Relaxed surfaces of CaCoIO6 (P312)

Miller indices refer to the conventional cell with roughly a = 5.0 Å, c = 5.2 Å. A slab's termination, or an adsorbate's site, needn't be the most stable one. Unless it was free, the lattice is the bulk crystal's, which may come from another functional.

A (10-11) slab (4 Ca, 4 Co, 4 I and 24 O atoms), relaxed in r2SCAN with the first 14 atoms held:
36
Lattice="4.9822 0 0 2.4911 6.6669 0 0 0 27.1068" pbc="T T F"
Co 2.491 4.881 11.358
O 3.417 3.247 11.656
Ca 2.491 1.082 11.906
O 4.066 5.58 12.162
I 4.982 3.95 12.455
O 5.631 2.221 12.865
O 6.547 4.852 13.018
O 3.407 1.182 14.089
O 4.333 3.826 14.228
Co 4.982 2.088 14.648
O 0.926 0.455 14.945
Ca 2.491 4.957 15.196
O 1.575 2.787 15.451
I 2.491 1.158 15.744
O 0.928 0.183 7.536
O 1.854 2.683 7.746
Co 2.367 1.137 8.189
O 5.869 6.048 8.326
Ca 5.061 3.825 8.656
O 4.037 1.719 8.904
I 4.92 0.047 9.128
O 3.132 5.002 9.563
O 1.511 0.975 9.77
O 5.904 3.969 10.802
O 6.794 6.598 10.915
O 5.639 6.104 16.137
O 4.056 2.07 16.297
O 3.414 5.076 17.393
O 1.842 1.04 17.507
Co 5.031 5.969 17.967
O 5.877 4.36 18.249
Ca 4.945 2.18 18.421
O 4.062 0.028 18.676
I 2.577 4.978 19.081
O 3.113 3.238 19.381
O 4.153 5.974 19.593

A (0001) slab (6 Ca, 6 Co, 6 I and 36 O atoms), relaxed in r2SCAN:
54
Lattice="4.9822 0 0 0 8.6294 0 0 0 30.2672" pbc="T T F"
Ca 4.97 8.623 7.991
O 3.034 0.02 8.925
O 3.45 5.974 8.935
O 0.96 6.983 8.949
O 0.938 1.638 8.996
O 3.436 2.673 8.985
O 0.639 4.287 9.004
I 4.971 5.703 10.006
Co 2.501 7.178 10.017
I 2.498 1.488 10.078
Co 4.97 2.888 10.057
O 1.82 0.028 11.063
O 4.075 1.543 11.102
O 1.583 2.74 11.124
O 4.302 4.312 11.11
O 1.557 5.913 11.076
O 4.086 7.045 11.053
Ca 2.478 4.36 12.592
Ca 0.01 8.585 12.595
O 3.138 0.004 14.073
O 0.912 1.586 14.072
O 3.392 2.725 14.074
O 0.649 4.322 14.089
O 3.432 5.914 14.09
O 0.932 7.019 14.087
I 2.481 1.438 15.119
Co 4.971 2.876 15.127
I 0.01 5.752 15.149
Co 2.503 7.19 15.14
O 1.842 0.007 16.179
O 4.041 1.599 16.178
O 1.559 2.704 16.18
O 4.336 4.318 16.194
O 1.579 5.901 16.195
O 4.082 7.04 16.193
Ca 0.013 0.046 17.675
Ca 2.481 4.27 17.672
O 0.908 7.055 19.143
O 0.934 1.598 19.191
O 3.387 2.731 19.214
O 0.671 4.342 19.204
O 3.398 5.858 19.166
O 3.171 8.627 19.157
Co 4.972 2.863 20.25
I 4.975 5.803 20.19
Co 2.503 7.202 20.21
I 2.502 1.388 20.261
O 4.024 1.659 21.332
O 1.531 2.668 21.318
O 4.439 4.335 21.342
O 1.553 5.953 21.271
O 4.037 6.987 21.282
O 1.852 8.602 21.263
Ca 2.503 4.308 22.276

A (10-11) slab (8 Ca, 8 Co, 8 I and 48 O atoms), relaxed in r2SCAN with the first 28 atoms held:
72
Lattice="7.1171 0 0 -3.4877 9.3341 0 0 0 28.177" pbc="T T F"
O 0.556 1.889 11.869
O -1.188 6.557 11.869
O 3.356 1.947 12.009
O 1.613 6.614 12.009
Co 1.956 0.731 12.428
Co 0.212 5.398 12.428
O -0.993 3.959 12.726
O -2.737 8.626 12.726
Ca 3.771 4.068 12.977
Ca 2.027 8.735 12.977
O 1.418 4.167 13.232
O -0.326 8.834 13.232
I 0.212 2.739 13.525
I -1.531 7.406 13.525
O 5.937 1.526 13.935
O 4.193 6.193 13.935
O 1.605 1.589 14.089
O -0.139 6.256 14.089
O 4.186 3.246 15.159
O 2.442 7.913 15.159
O -0.131 3.303 15.298
O -1.875 7.97 15.298
Co 5.586 2.087 15.718
Co 3.842 6.754 15.718
O 4.38 0.648 16.015
O 2.636 5.315 16.015
Ca 2.027 0.757 16.266
Ca 0.283 5.425 16.266
O 3.056 8.954 7.673
O 6.868 0.535 8.623
O 4.133 0.565 8.608
O 2.434 5.191 8.635
O 5.107 5.177 8.851
Co 2.036 8.797 9.221
Co 3.824 4.167 9.294
O 2.528 2.637 9.449
O 0.803 7.295 9.376
Ca -1.571 7.26 9.705
Ca 0.173 2.738 9.757
O 4.958 2.806 9.997
O 3.21 7.514 10.011
I 3.694 1.386 10.226
I 1.968 6.095 10.217
O 2.29 0.165 10.635
O 0.573 4.857 10.632
O 5.063 0.246 10.879
O 3.37 4.934 10.864
O 6.787 0.856 16.522
O -2.067 5.529 16.541
I 3.843 4.104 16.811
I 2.085 8.757 16.819
O 2.406 2.889 17.183
O 0.685 7.558 17.201
O 5.226 2.934 17.361
O 3.498 7.611 17.355
O 0.708 4.479 18.463
O 3.469 4.595 18.585
O -1.012 9.293 18.59
O 1.782 9.307 18.592
Co 2.166 3.23 18.967
Co 0.4 8.068 19.054
O -0.824 6.668 19.399
O 0.927 2.011 19.466
Ca 5.67 2.156 19.476
Ca 3.898 6.821 19.458
O 1.595 6.784 19.703
O 3.358 2.256 19.807
I 0.283 5.305 20.086
I 2.089 0.584 20.366
O -1.236 4.281 20.37
O -2.828 8.767 20.524
O 0.134 8.795 20.717

A (11-22) slab (6 Ca, 6 Co, 6 I and 36 O atoms), relaxed in r2SCAN:
54
Lattice="7.1171 0 0 0 8.6294 0 0 0 26.3149" pbc="T T F"
O 3.917 0.19 7.583
O 1.688 7.068 8.36
O 1.792 1.575 8.499
I 3.524 7.096 8.526
Co 3.395 1.335 8.804
Ca 0.045 8.617 8.835
O 5.419 1.624 9.087
O 5.47 7.046 9.14
O 5.646 4.329 9.277
O 3.316 8.532 9.885
O 3.49 5.851 10.027
O 3.458 2.74 10.095
I 5.332 2.897 10.442
Co 5.307 5.759 10.445
Ca 1.764 4.33 10.551
O 0.063 2.733 10.876
O 0.049 5.908 10.894
O 0.236 8.624 11.091
O 4.993 4.311 11.666
O 5.201 1.617 11.844
O 5.198 7.032 11.89
Ca 3.512 0.001 12.274
Co 7.045 1.449 12.262
I 7.038 7.185 12.276
O 1.788 1.598 12.648
O 1.771 7.048 12.659
O 1.991 4.315 12.848
O 6.728 0.001 13.467
O 6.948 2.734 13.656
O 6.932 5.913 13.667
I 1.682 2.87 14.039
Ca 5.208 4.316 14.041
Co 1.674 5.764 14.053
O 3.521 2.717 14.425
O 3.518 5.931 14.471
O 3.726 8.626 14.649
O 1.367 4.31 15.224
O 1.553 1.593 15.421
O 1.54 7.047 15.439
Ca 6.955 0.016 15.764
Co 3.412 1.444 15.87
I 3.388 7.212 15.873
O 5.261 7.055 16.22
O 5.229 1.536 16.288
O 5.403 4.218 16.43
O 3.074 0.014 17.037
O 3.249 2.731 17.175
O 3.301 5.939 17.228
Ca 1.557 4.302 17.48
Co 5.324 5.649 17.511
I 5.195 2.782 17.789
O 6.927 5.889 17.816
O 7.032 2.753 17.955
O 4.802 4.505 18.732

A (10-10) slab (3 Ca, 3 Co, 3 I and 18 O atoms), relaxed in r2SCAN with the first 9 atoms held:
27
Lattice="4.9822 0 0 0 5.0824 0 0 0 26.5259" pbc="T T F"
Co 0 2.541 11.825
O 3.407 1.489 11.985
O 1.575 3.594 11.985
O 0.926 1.489 13.109
O 4.056 3.594 13.109
I 2.491 2.541 13.263
Ca 0 0 14.701
O 3.14 1.489 14.695
O 1.842 3.594 14.695
O 0.966 1.55 7.657
Co 2.491 2.541 7.729
O 4.017 3.532 7.657
O 3.423 1.425 8.766
O 1.559 3.658 8.766
I 0 2.541 8.932
O 0.667 1.502 10.366
O 4.315 3.581 10.366
Ca 2.491 0 10.467
Co 2.491 2.541 16.136
O 0.904 1.531 16.264
O 4.078 3.552 16.264
O 3.398 1.51 17.409
O 1.584 3.572 17.409
I 0 2.541 17.674
Ca 2.491 0 18.732
O 0.66 1.393 18.923
O 4.322 3.69 18.923
